Relaxed structures from a DFT study of interstitial K at the Frank partial of interstitial type in Si (Fd-3m)

They can include metastable forms and reference structures, such as a clean host or a free molecule. Learned potentials proposed many of the starting structures, and made any amorphous part.

The defect in the dipole's cell (KSi624, net moment 1 μB), relaxed in r2SCAN:
625
Lattice="20.0514 -20.3168 -0.0005 20.2121 20.3168 -0.0013 0 0 15.3992" pbc="T T T"
Si 25.353 -12.408 0.02
Si 18.64 -9.768 0.017
Si 14.143 -9.119 0.001
Si 20.886 -9.032 0.038
Si 14.149 -6.739 0.041
Si 25.51 6.871 0.017
Si 18.804 9.022 0.037
Si 21.05 9.778 0.014
Si 14.342 12.385 0.022
Si 25.369 -10.068 0.059
Si 27.656 -9.55 0.105
Si 27.655 -7.174 0.123
Si 20.906 -6.686 0.078
Si 29.928 -6.622 0.135
Si 23.182 -6.024 0.099
Si 16.382 -5.883 0.066
Si 23.206 -3.661 0.133
Si 16.392 -3.508 0.117
Si 11.803 -2.803 0.119
Si 18.669 -2.734 0.128
Si 21.042 2.757 0.126
Si 16.457 3.602 0.139
Si 23.313 3.556 0.115
Si 27.732 4.482 0.106
Si 23.312 5.946 0.06
Si 16.502 5.977 0.099
Si 9.779 6.548 0.133
Si 18.779 6.67 0.076
Si 12.046 7.124 0.119
Si 12.046 9.501 0.103
Si 14.328 10.042 0.059
Si 29.949 -4.243 0.186
Si 25.514 -3.006 0.169
Si 18.718 -0.363 0.191
Si 20.991 0.384 0.191
Si 14.171 2.89 0.167
Si 9.758 4.155 0.177
Si 25.391 -0.581 0.259
Si 14.179 0.472 0.28
K 28.24 1.65 0.256
Si 11.917 -0.293 0.426
Si 27.621 -1.166 0.533
Si 8.293 -1.329 1.471
Si 31.361 1.334 1.485
Si 6.005 -1.129 1.595
Si 33.652 1.14 1.611
Si 35.838 -1.951 1.744
Si 33.725 -1.125 1.674
Si 5.945 1.131 1.652
Si 3.834 1.957 1.738
Si 37.794 1.98 1.735
Si 22.078 18.358 1.731
Si 19.731 -19.145 1.752
Si 17.55 -15.996 1.836
Si 6.385 -4.75 1.84
Si 8.504 -3.622 1.84
Si 31.169 3.663 1.818
Si 33.296 4.793 1.833
Si 22.126 16.018 1.835
Si 19.929 19.162 1.751
Si 24.112 -16.062 1.869
Si 19.746 -15.208 1.855
Si 26.44 -13.261 1.945
Si 13.081 -13.189 1.863
Si 19.745 -12.878 1.897
Si 15.265 -12.225 1.889
Si 21.98 -12.158 1.92
Si 15.274 -9.865 1.925
Si 10.818 -9.529 1.888
Si 17.502 -9.017 1.947
Si 10.864 -7.161 1.887
Si 33.339 -4.757 1.907
Si 35.627 -4.253 1.872
Si 6.358 4.734 1.899
Si 26.706 6.16 1.929
Si 28.848 7.293 1.874
Si 22.198 9.045 1.945
Si 28.897 9.654 1.895
Si 24.417 9.925 1.929
Si 17.709 12.152 1.919
Si 24.428 12.276 1.887
Si 19.94 12.888 1.896
Si 13.259 13.235 1.95
Si 26.614 13.244 1.864
Si 19.934 15.219 1.854
Si 28.743 -10.463 2.034
Si 22 -9.826 1.962
Si 24.277 -9.213 1.988
Si 31.014 -7.538 2.049
Si 24.294 -6.856 2.025
Si 17.52 -6.655 1.988
Si 12.986 -6.011 1.97
Si 19.782 -5.888 2.008
Si 12.974 -3.581 2.035
Si 19.816 -3.523 2.048
Si 15.235 -2.73 2.05
Si 24.47 2.754 2.038
Si 19.889 3.534 2.048
Si 19.919 5.898 2.007
Si 13.114 6.195 2.048
Si 22.176 6.682 1.991
Si 15.393 6.819 2.021
Si 8.694 7.479 2.043
Si 15.416 9.182 1.986
Si 17.689 9.816 1.96
Si 10.963 10.408 2.034
Si 26.578 -6.27 2.062
Si 26.614 -3.875 2.109
Si 22.104 -2.801 2.065
Si 22.128 -0.418 2.119
Si 17.577 0.423 2.123
Si 17.602 2.799 2.067
Si 10.794 3.15 2.136
Si 26.663 3.744 2.116
Si 13.075 3.791 2.083
Si 28.918 -3.344 2.209
Si 15.311 -0.338 2.177
Si 24.396 0.343 2.179
Si 10.877 0.717 2.427
Si 28.857 -0.973 2.582
Si 8.822 -0.062 3.334
Si 30.868 0.048 3.356
Si 5.026 -1.916 3.542
Si 32.543 -1.61 3.601
Si 2.871 -1.15 3.646
Si 36.787 1.171 3.649
Si 7.145 1.599 3.572
Si 34.63 1.944 3.556
Si 20.744 -18.342 3.681
Si 36.832 -1.143 3.669
Si 2.832 1.16 3.663
Si 34.499 4.238 3.749
Si 18.919 18.358 3.681
Si 20.822 -16.002 3.775
Si 23.041 -15.268 3.797
Si 16.458 -15.226 3.766
Si 23.073 -12.957 3.842
Si 16.428 -12.903 3.809
Si 18.641 -12.101 3.827
Si 11.956 -10.214 3.811
Si 7.574 -7.671 3.799
Si 9.711 -6.517 3.803
Si 5.179 -4.203 3.755
Si 9.729 -4.132 3.789
Si 32.258 -3.902 3.83
Si 7.444 3.88 3.82
Si 29.959 4.188 3.774
Si 29.983 6.588 3.784
Si 32.119 7.737 3.788
Si 27.74 10.289 3.819
Si 21.051 12.12 3.825
Si 23.259 12.94 3.808
Si 16.618 12.954 3.842
Si 16.645 15.268 3.8
Si 23.221 15.259 3.766
Si 18.857 16.015 3.775
Si 25.354 -12.408 3.872
Si 25.37 -10.069 3.911
Si 18.647 -9.76 3.868
Si 14.118 -9.154 3.852
Si 20.896 -9.018 3.89
Si 14.137 -6.763 3.891
Si 20.921 -6.667 3.93
Si 16.372 -5.896 3.917
Si 27.898 2.829 3.948
Si 23.345 5.927 3.909
Si 16.5 5.976 3.95
Si 18.776 6.669 3.928
Si 25.562 6.86 3.89
Si 18.803 9.021 3.888
Si 25.576 9.241 3.863
Si 21.048 9.779 3.866
Si 14.328 10.042 3.911
Si 14.343 12.384 3.876
Si 27.658 -9.554 3.96
Si 27.661 -7.18 3.983
Si 29.94 -6.648 4.011
Si 23.2 -5.987 3.951
Si 23.243 -3.611 3.989
Si 16.387 -3.517 3.967
Si 25.529 -2.914 4.022
Si 11.803 -2.804 3.97
Si 18.665 -2.74 3.977
Si 18.717 -0.367 4.04
Si 20.993 0.377 4.039
Si 21.044 2.753 3.975
Si 14.171 2.889 4.017
Si 23.32 3.537 3.962
Si 16.457 3.601 3.989
Si 9.758 4.155 4.027
Si 9.78 6.548 3.983
Si 12.046 7.124 3.97
Si 12.046 9.501 3.957
Si 29.971 -4.282 4.087
Si 25.524 -0.488 4.126
Si 14.179 0.471 4.129
Si 11.917 -0.294 4.276
Si 27.786 0.262 4.283
Si 8.292 -1.329 5.321
Si 31.375 1.349 5.338
Si 6.004 -1.127 5.444
Si 33.737 -1.117 5.526
Si 5.943 1.132 5.502
Si 33.663 1.146 5.462
Si 19.728 -19.142 5.602
Si 35.844 -1.951 5.599
Si 3.831 1.957 5.589
Si 37.792 1.982 5.585
Si 22.075 18.364 5.58
Si 19.926 19.165 5.602
Si 24.113 -16.063 5.719
Si 17.551 -15.993 5.686
Si 19.747 -15.204 5.704
Si 13.073 -13.198 5.711
Si 19.75 -12.874 5.748
Si 15.258 -12.226 5.735
Si 10.81 -9.56 5.737
Si 10.858 -7.182 5.735
Si 6.382 -4.748 5.692
Si 35.63 -4.253 5.725
Si 8.503 -3.621 5.69
Si 31.176 3.656 5.678
Si 6.359 4.733 5.749
Si 33.295 4.79 5.684
Si 28.838 7.227 5.727
Si 28.888 9.609 5.733
Si 24.424 12.278 5.742
Si 19.938 12.89 5.745
Si 26.611 13.247 5.716
Si 19.934 15.221 5.703
Si 22.122 16.027 5.681
Si 26.441 -13.261 5.795
Si 21.986 -12.15 5.77
Si 15.272 -9.868 5.773
Si 22.009 -9.816 5.811
Si 24.286 -9.195 5.836
Si 17.501 -9.018 5.796
Si 17.52 -6.656 5.837
Si 12.98 -6.024 5.819
Si 33.34 -4.748 5.757
Si 26.718 6.063 5.795
Si 22.185 6.673 5.828
Si 22.199 9.039 5.792
Si 15.416 9.18 5.836
Si 17.688 9.816 5.809
Si 24.417 9.926 5.778
Si 17.708 12.152 5.769
Si 13.259 13.242 5.801
Si 28.746 -10.465 5.887
Si 31.017 -7.548 5.916
Si 24.31 -6.832 5.872
Si 26.592 -6.223 5.9
Si 19.783 -5.885 5.857
Si 26.63 -3.815 5.937
Si 12.971 -3.589 5.884
Si 19.817 -3.522 5.898
Si 22.105 -2.794 5.916
Si 15.232 -2.735 5.899
Si 24.475 2.747 5.89
Si 17.603 2.796 5.917
Si 19.89 3.53 5.897
Si 26.731 3.611 5.872
Si 13.075 3.789 5.932
Si 19.923 5.896 5.854
Si 13.114 6.191 5.897
Si 15.391 6.818 5.871
Si 8.695 7.477 5.894
Si 10.966 10.401 5.894
Si 28.909 -3.185 5.993
Si 22.131 -0.416 5.971
Si 15.31 -0.342 6.026
Si 24.397 0.347 6.02
Si 17.577 0.42 5.972
Si 10.794 3.149 5.986
Si 28.819 -0.735 6.296
Si 10.877 0.716 6.276
Si 8.821 -0.061 7.183
Si 30.858 0.074 7.205
Si 5.024 -1.911 7.391
Si 32.531 -1.591 7.442
Si 7.144 1.598 7.421
Si 34.635 1.941 7.411
Si 20.74 -18.34 7.534
Si 2.868 -1.149 7.497
Si 36.834 -1.142 7.523
Si 2.828 1.161 7.514
Si 36.79 1.172 7.503
Si 18.921 18.358 7.534
Si 20.825 -16 7.624
Si 23.043 -15.266 7.646
Si 16.455 -15.225 7.616
Si 9.709 -6.528 7.649
Si 5.175 -4.197 7.604
Si 9.728 -4.139 7.636
Si 29.958 4.177 7.631
Si 34.497 4.235 7.602
Si 29.984 6.572 7.646
Si 32.119 7.731 7.641
Si 27.785 12.63 7.64
Si 16.65 15.267 7.649
Si 23.215 15.272 7.613
Si 18.86 16.015 7.625
Si 23.077 -12.953 7.69
Si 16.424 -12.903 7.656
Si 25.357 -12.402 7.72
Si 18.639 -12.1 7.675
Si 11.955 -10.22 7.663
Si 18.648 -9.759 7.717
Si 14.116 -9.158 7.701
Si 20.897 -9.014 7.738
Si 14.136 -6.766 7.74
Si 32.251 -3.882 7.673
Si 7.443 3.879 7.67
Si 25.572 6.795 7.724
Si 18.801 9.02 7.736
Si 25.581 9.196 7.693
Si 21.046 9.778 7.711
Si 27.742 10.265 7.659
Si 21.049 12.12 7.672
Si 14.345 12.385 7.723
Si 16.62 12.953 7.692
Si 23.25 12.958 7.65
Si 25.374 -10.06 7.758
Si 27.661 -9.539 7.804
Si 27.659 -7.157 7.821
Si 20.924 -6.664 7.778
Si 29.925 -6.583 7.836
Si 23.204 -5.98 7.799
Si 16.371 -5.897 7.766
Si 23.248 -3.603 7.838
Si 16.387 -3.518 7.817
Si 11.802 -2.808 7.818
Si 18.665 -2.74 7.827
Si 21.046 2.75 7.825
Si 27.892 2.835 7.821
Si 23.324 3.535 7.813
Si 16.456 3.599 7.838
Si 23.337 5.918 7.758
Si 16.499 5.974 7.798
Si 9.78 6.545 7.833
Si 18.775 6.669 7.773
Si 12.047 7.115 7.821
Si 12.051 9.487 7.806
Si 14.328 10.042 7.759
Si 29.941 -4.181 7.884
Si 25.535 -2.897 7.868
Si 18.717 -0.368 7.89
Si 20.993 0.377 7.889
Si 14.17 2.888 7.867
Si 9.757 4.152 7.877
Si 25.522 -0.472 7.976
Si 14.178 0.469 7.978
Si 11.916 -0.296 8.125
Si 27.777 0.3 8.14
Si 8.293 -1.328 9.168
Si 31.37 1.356 9.194
Si 6.005 -1.127 9.294
Si 33.657 1.148 9.316
Si 35.832 -1.948 9.446
Si 33.722 -1.116 9.376
Si 5.944 1.132 9.352
Si 3.832 1.958 9.438
Si 37.787 1.982 9.443
Si 22.076 18.364 9.433
Si 19.725 -19.142 9.456
Si 17.554 -15.992 9.533
Si 6.383 -4.747 9.534
Si 8.503 -3.621 9.536
Si 31.178 3.66 9.536
Si 33.298 4.792 9.538
Si 22.122 16.026 9.535
Si 19.927 19.165 9.455
Si 24.113 -16.062 9.569
Si 19.75 -15.204 9.552
Si 26.441 -13.261 9.643
Si 13.075 -13.197 9.564
Si 19.752 -12.873 9.594
Si 15.26 -12.225 9.585
Si 21.987 -12.149 9.617
Si 15.272 -9.868 9.623
Si 10.811 -9.559 9.587
Si 17.502 -9.017 9.644
Si 10.858 -7.181 9.583
Si 33.341 -4.746 9.594
Si 35.63 -4.251 9.568
Si 6.358 4.734 9.598
Si 28.84 7.231 9.582
Si 22.196 9.043 9.637
Si 28.888 9.612 9.584
Si 24.41 9.937 9.594
Si 17.709 12.152 9.62
Si 24.421 12.286 9.567
Si 19.939 12.889 9.595
Si 13.259 13.244 9.645
Si 26.611 13.248 9.555
Si 19.934 15.221 9.554
Si 28.744 -10.462 9.73
Si 22.01 -9.815 9.659
Si 24.286 -9.194 9.684
Si 31.014 -7.54 9.727
Si 24.309 -6.831 9.72
Si 17.521 -6.656 9.686
Si 26.591 -6.221 9.748
Si 12.981 -6.024 9.668
Si 19.784 -5.885 9.706
Si 12.97 -3.589 9.733
Si 19.817 -3.521 9.748
Si 15.232 -2.735 9.748
Si 19.89 3.532 9.745
Si 26.732 3.619 9.747
Si 19.919 5.897 9.699
Si 26.718 6.072 9.662
Si 13.114 6.19 9.749
Si 22.178 6.678 9.675
Si 15.392 6.818 9.719
Si 8.695 7.479 9.741
Si 15.416 9.18 9.685
Si 17.688 9.816 9.659
Si 10.964 10.406 9.725
Si 26.627 -3.812 9.783
Si 28.905 -3.173 9.843
Si 22.106 -2.793 9.766
Si 22.129 -0.414 9.823
Si 17.575 0.421 9.821
Si 17.603 2.797 9.765
Si 24.476 2.752 9.751
Si 10.794 3.149 9.836
Si 13.075 3.788 9.783
Si 15.309 -0.342 9.876
Si 24.393 0.351 9.871
Si 10.878 0.716 10.126
Si 28.805 -0.721 10.158
Si 8.822 -0.063 11.032
Si 30.847 0.08 11.06
Si 5.028 -1.916 11.241
Si 32.514 -1.597 11.291
Si 2.872 -1.15 11.348
Si 7.146 1.599 11.271
Si 34.617 1.943 11.272
Si 20.744 -18.342 11.383
Si 36.828 -1.143 11.37
Si 2.832 1.16 11.364
Si 36.775 1.171 11.358
Si 18.916 18.357 11.383
Si 20.822 -16.001 11.474
Si 23.041 -15.268 11.496
Si 16.465 -15.224 11.463
Si 23.073 -12.956 11.54
Si 16.432 -12.901 11.503
Si 18.644 -12.099 11.522
Si 11.957 -10.212 11.515
Si 7.573 -7.668 11.486
Si 9.71 -6.516 11.495
Si 5.179 -4.203 11.453
Si 9.728 -4.131 11.484
Si 32.261 -3.894 11.515
Si 7.444 3.88 11.52
Si 29.965 4.195 11.486
Si 34.508 4.24 11.451
Si 29.986 6.592 11.506
Si 25.537 6.893 11.529
Si 32.122 7.741 11.492
Si 25.565 9.262 11.514
Si 27.74 10.292 11.5
Si 21.051 12.12 11.521
Si 23.259 12.942 11.497
Si 16.617 12.954 11.542
Si 16.643 15.269 11.499
Si 23.221 15.26 11.461
Si 18.856 16.014 11.475
Si 25.354 -12.407 11.568
Si 25.37 -10.067 11.606
Si 18.649 -9.759 11.565
Si 14.119 -9.153 11.55
Si 20.898 -9.016 11.587
Si 14.137 -6.762 11.59
Si 20.922 -6.666 11.627
Si 23.202 -5.985 11.648
Si 16.372 -5.895 11.614
Si 23.333 5.937 11.602
Si 16.5 5.976 11.647
Si 18.776 6.67 11.622
Si 18.802 9.021 11.585
Si 21.047 9.779 11.56
Si 14.327 10.043 11.607
Si 14.342 12.385 11.57
Si 27.657 -9.55 11.651
Si 27.657 -7.174 11.663
Si 29.931 -6.635 11.659
Si 29.966 -4.263 11.675
Si 23.243 -3.609 11.688
Si 16.386 -3.516 11.666
Si 25.53 -2.913 11.718
Si 11.803 -2.804 11.668
Si 18.664 -2.738 11.675
Si 18.714 -0.366 11.739
Si 20.988 0.381 11.737
Si 21.045 2.757 11.675
Si 14.171 2.888 11.717
Si 27.894 2.853 11.707
Si 23.321 3.548 11.662
Si 16.457 3.6 11.687
Si 9.758 4.155 11.726
Si 9.78 6.548 11.682
Si 12.046 7.124 11.669
Si 12.046 9.502 11.651
Si 25.507 -0.488 11.824
Si 14.179 0.47 11.829
Si 11.917 -0.294 11.975
Si 27.753 0.272 12.022
Si 8.294 -1.329 13.019
Si 6.006 -1.129 13.144
Si 31.328 1.349 13.067
Si 33.713 -1.119 13.22
Si 5.945 1.131 13.201
Si 33.626 1.147 13.175
Si 19.729 -19.145 13.303
Si 35.827 -1.947 13.295
Si 3.834 1.957 13.288
Si 37.792 1.98 13.288
Si 22.078 18.358 13.281
Si 19.929 19.162 13.301
Si 24.112 -16.062 13.419
Si 17.551 -15.995 13.385
Si 19.747 -15.206 13.404
Si 13.092 -13.18 13.408
Si 19.747 -12.876 13.446
Si 15.273 -12.219 13.43
Si 10.813 -9.535 13.435
Si 10.859 -7.165 13.431
Si 33.334 -4.754 13.447
Si 6.385 -4.749 13.387
Si 35.623 -4.25 13.421
Si 8.505 -3.621 13.388
Si 31.192 3.681 13.384
Si 6.358 4.734 13.448
Si 33.312 4.805 13.381
Si 28.837 7.283 13.431
Si 28.887 9.647 13.426
Si 24.426 12.281 13.426
Si 19.94 12.888 13.445
Si 26.615 13.245 13.41
Si 19.934 15.219 13.403
Si 22.126 16.018 13.383
Si 26.44 -13.261 13.493
Si 21.982 -12.155 13.467
Si 15.278 -9.861 13.471
Si 22.004 -9.822 13.509
Si 24.281 -9.206 13.533
Si 17.505 -9.014 13.492
Si 17.522 -6.653 13.535
Si 12.984 -6.014 13.518
Si 26.665 3.809 13.502
Si 19.918 5.898 13.549
Si 26.665 6.2 13.468
Si 22.174 6.684 13.522
Si 22.197 9.046 13.488
Si 15.416 9.181 13.534
Si 17.689 9.816 13.509
Si 24.415 9.931 13.454
Si 17.709 12.152 13.468
Si 13.257 13.237 13.494
Si 28.743 -10.462 13.581
Si 31.01 -7.534 13.587
Si 24.301 -6.847 13.568
Si 26.587 -6.252 13.593
Si 19.784 -5.885 13.555
Si 26.637 -3.853 13.615
Si 12.972 -3.583 13.583
Si 19.815 -3.52 13.596
Si 28.954 -3.326 13.626
Si 22.102 -2.795 13.613
Si 15.234 -2.731 13.598
Si 17.602 2.798 13.615
Si 24.476 2.781 13.602
Si 19.889 3.534 13.595
Si 13.075 3.791 13.632
Si 13.114 6.195 13.597
Si 15.393 6.819 13.57
Si 8.694 7.479 13.592
Si 10.962 10.411 13.58
Si 22.121 -0.411 13.672
Si 15.31 -0.339 13.726
Si 17.576 0.423 13.672
Si 24.384 0.361 13.702
Si 10.794 3.151 13.685
Si 28.842 -0.959 13.94
Si 10.878 0.717 13.976
Si 8.822 -0.063 14.883
Si 30.837 -0.002 14.9
Si 5.028 -1.916 15.091
Si 32.536 -1.628 15.146
Si 7.146 1.598 15.121
Si 34.626 1.942 15.108
Si 20.745 -18.343 15.23
Si 2.872 -1.153 15.196
Si 36.831 -1.144 15.216
Si 2.833 1.158 15.212
Si 36.784 1.17 15.202
Si 18.919 18.356 15.23
Si 20.823 -16.002 15.324
Si 23.041 -15.268 15.346
Si 16.457 -15.228 15.316
Si 7.573 -7.676 15.342
Si 9.71 -6.519 15.35
Si 5.18 -4.203 15.304
Si 9.729 -4.133 15.336
Si 34.499 4.235 15.301
Si 30.08 4.434 15.316
Si 30.076 6.761 15.343
Si 32.191 7.841 15.336
Si 16.644 15.268 15.348
Si 23.222 15.258 15.314
Si 18.857 16.013 15.324
Si 23.072 -12.957 15.39
Si 16.423 -12.906 15.357
Si 18.636 -12.106 15.375
Si 11.989 -10.143 15.362
Si 32.253 -3.916 15.377
Si 7.443 3.879 15.37
Si 25.556 9.243 15.392
Si 27.739 10.281 15.362
Si 21.053 12.119 15.373
Si 23.261 12.939 15.354
Si 16.618 12.954 15.391
